Trigonal Pb2ZnI6 from first principles

Pb2ZnI6 was modelled from Pb2CdI6 (P-31m; itself a constructed crystal) by replacing Cd by Zn.

Method
The geometry is from HSE06+D3 (VASP, 450 eV cutoff) under symmetry constraints. Single-point runs followed with G0W0@r2SCAN (VASP). Values from r2SCAN+D3(BJ) (our DFT code) follow a separate relaxation.

Computing times, on virtual CPUs of a shared AMD EPYC server
Method | k-points | One run
HSE06+D3 (VASP) | 2×2×2 | not given
r2SCAN+D3(BJ) (our DFT code) | 4×4×4 | 48 s on 1 CPU
r2SCAN+rVV10 (VASP) | 4×4×4 | not given
SCAN+rVV10 (VASP) | 4×4×4 | not given
DSH (VASP) | 2×2×2 | not given
G0W0@r2SCAN (VASP) | 2×2×2 | not given
evGW0@r2SCAN (VASP) | 2×2×2 | not given
One run is the wall time to compute the 9-atom cell from scratch, at fixed geometry with those k-points, plus any analysis of its bands, orbitals and charges, which differs between methods. One run of DSH (VASP) leaves out the run for its permittivity. Semilocal runs correct the energies, forces and stresses of HSE06+D3 (VASP) for a coarse k-mesh, and a single run's time leaves them out.

The G0W0@r2SCAN gap is rough, as its basis and k-mesh aren't fully converged. Spin-orbit coupling is left out of the properties listed below, though the crystal holds I and Pb. The formation energy's elemental references include the I2 molecule. HSE06+D3 (VASP): In tests on layered crystals, this functional mostly had a layer's own lattice within 1%, but put the layers 2 to 3% too far apart. The HSE06+D3 k-mesh is coarse, which can put its gap about 0.05 eV off.

Properties
Property | Method and value
Band gap (eV) | HSE06+D3 gives 2.94, G0W0@r2SCAN gives 3.62, r2SCAN+D3(BJ) gives 2.35
Formation energy (eV/atom) | r2SCAN+D3(BJ) gives −0.911
Volume per atom (Å³) | HSE06+D3 gives 41.06, r2SCAN+D3(BJ) gives 40.10
Harmonic-mean electron mass (m_e) | r2SCAN+D3(BJ) gives 0.692
Harmonic-mean hole mass (m_e) | r2SCAN+D3(BJ) gives 0.64

In HSE06+D3 the gap is indirect; the valence edge is mainly I p. The self-consistent evGW0@r2SCAN in the program VASP gives a band gap of 3.68 eV. The machine-learned potential PET-OMAD-S+D3(BJ) disagrees on the volume per atom, giving 35.61 Å³.

Stability
At 0 K, HSE06+D3 finds no imaginary vibration at the zone centre, though the machine-learned potential PET-OMAD-S+D3(BJ) finds a vibration that is very soft or unstable.

Structure
The crystal is trigonal, P-31m (No. 162), with a = 7.740 Å, c = 7.122 Å. Its sites are Zn 1a (0, 0, 0); I 6k (0, 0.2990, 0.243); Pb 2c (1/3, 2/3, 0). Zn has 6 I at 2.89 Å; Pb has 6 I at 3.22 Å.